Relaxed surfaces of ScOI (R-3m)

Miller indices refer to the conventional cell with roughly a = 3.7 Å, c = 30.8 Å. A slab's termination, or an adsorbate's site, needn't be the most stable one. Unless it was free, the lattice is the bulk crystal's, which may come from another functional.

A (01-12) slab (10 I, 10 O and 10 Sc atoms), relaxed in r2SCAN+rVV10 with the first 14 atoms held:
30
Lattice="3.6544 0 0 0 10.2627 0 0 0 31.7573" pbc="T T F"
O 0 4.394 12.429
O 1.827 2.616 13.134
Sc 1.827 4.638 13.559
I 0 10.179 13.644
I 0 6.443 15.016
Sc 1.827 1.721 15.102
O 1.827 3.743 15.526
O 0 1.965 16.231
Sc 0 3.988 16.656
I 1.827 9.528 16.742
I 1.827 5.792 18.113
Sc 0 1.07 18.199
O 0 3.092 18.624
O 1.827 1.315 19.328
I 0 2.895 6.803
Sc 1.827 3.108 9.009
O 1.827 4.989 9.579
O 0 3.185 10.126
I 1.827 0.509 10.305
Sc 0 5.236 10.504
I 1.827 7.229 11.742
Sc 0 2.332 11.992
Sc 1.827 3.376 19.765
I 0 8.741 20.015
Sc 1.827 0.472 21.253
I 0 5.199 21.453
O 1.827 2.523 21.631
O 0 0.719 22.178
Sc 0 2.6 22.748
I 1.827 2.813 24.954

A (10-17) slab (10 I, 10 O and 10 Sc atoms), relaxed in r2SCAN+rVV10 with the first 12 atoms held:
30
Lattice="3.6544 0 0 -1.8272 12.4661 0 0 0 26.8938" pbc="T T F"
Sc 1.827 4.898 11.224
I 0 2.609 11.598
O 0 5.903 11.794
O 0 8.438 12.55
I 0 11.732 12.746
Sc 1.827 9.443 13.12
Sc 0 6.773 13.774
I 1.827 4.484 14.147
O 1.827 7.778 14.344
O 1.827 10.313 15.099
I 0 1.141 15.296
Sc 0 11.317 15.67
I 0 7.954 7.289
I 1.827 1.252 7.612
O 0 4.848 7.657
Sc 1.827 5.737 8.064
Sc 0 3.192 8.715
O 1.827 4.078 9.355
O 1.827 6.634 9.986
I 1.827 9.88 10.088
Sc 0 7.599 10.543
Sc 1.827 8.617 16.351
I 0 6.336 16.805
O 0 9.582 16.908
O 0 12.138 17.539
Sc 0 0.557 18.179
Sc 0 10.478 18.83
O 1.827 11.367 19.237
I 1.827 2.498 19.281
I 1.827 8.262 19.605

A (1 0 -1 10) slab (10 I, 10 O and 10 Sc atoms), relaxed in r2SCAN+rVV10 with the first 12 atoms held:
30
Lattice="3.6544 0 0 0 14.5658 0 0 0 26.2772" pbc="T T F"
Sc 1.827 10.277 11.512
I 0 2.706 11.814
O 0 11.366 11.898
O 0 13.994 12.197
I 0 8.088 12.28
Sc 1.827 0.517 12.583
Sc 0 12.569 13.694
I 1.827 4.998 13.997
O 1.827 13.658 14.08
O 1.827 1.72 14.38
I 1.827 10.381 14.463
Sc 0 2.81 14.765
I 0 12.584 7.1
O 0 9.594 8.009
Sc 1.827 10.54 8.253
I 1.827 6.048 8.598
Sc 0 8.153 9.345
I 1.827 0.405 9.525
O 1.827 9.138 9.817
O 1.827 11.764 9.988
Sc 0 12.812 10.37
Sc 1.827 0.275 15.907
O 0 1.322 16.289
O 0 3.948 16.461
I 0 12.681 16.752
Sc 1.827 4.934 16.932
I 0 7.039 17.679
Sc 0 2.546 18.024
O 1.827 3.493 18.269
I 1.827 0.502 19.178

A (0001) slab (4 I, 4 O and 4 Sc atoms), relaxed in r2SCAN+rVV10:
12
Lattice="3.6544 0 0 -1.8272 3.1648 0 0 0 31.6129" pbc="T T F"
I 0 0 7.236
Sc 0 2.11 9.328
O 1.827 1.055 9.807
O 0 2.11 11.419
Sc 1.827 1.055 11.898
I 0 0 13.992
I 0 2.11 17.621
Sc 1.827 1.055 19.715
O 0 0 20.193
O 1.827 1.055 21.806
Sc 0 0 22.285
I 0 2.11 24.377

A (0001) slab (6 I, 6 O and 6 Sc atoms), relaxed in r2SCAN+rVV10 with the first 6 atoms held:
18
Lattice="3.6544 0 0 -1.8272 3.1648 0 0 0 41.6564" pbc="T T F"
I 0 2.11 17.493
Sc 1.827 1.055 19.559
O 0 0 20.031
O 1.827 1.055 21.626
Sc 0 0 22.097
I 0 2.11 24.163
I 0 0 7.141
Sc 0 2.11 9.234
O 1.827 1.055 9.714
O 0 2.11 11.325
Sc 1.827 1.055 11.804
I 0 0 13.897
I 1.827 1.055 27.76
Sc 0 0 29.852
O 0 2.11 30.331
O 0 0 31.943
Sc 0 2.11 32.423
I 1.827 1.055 34.515
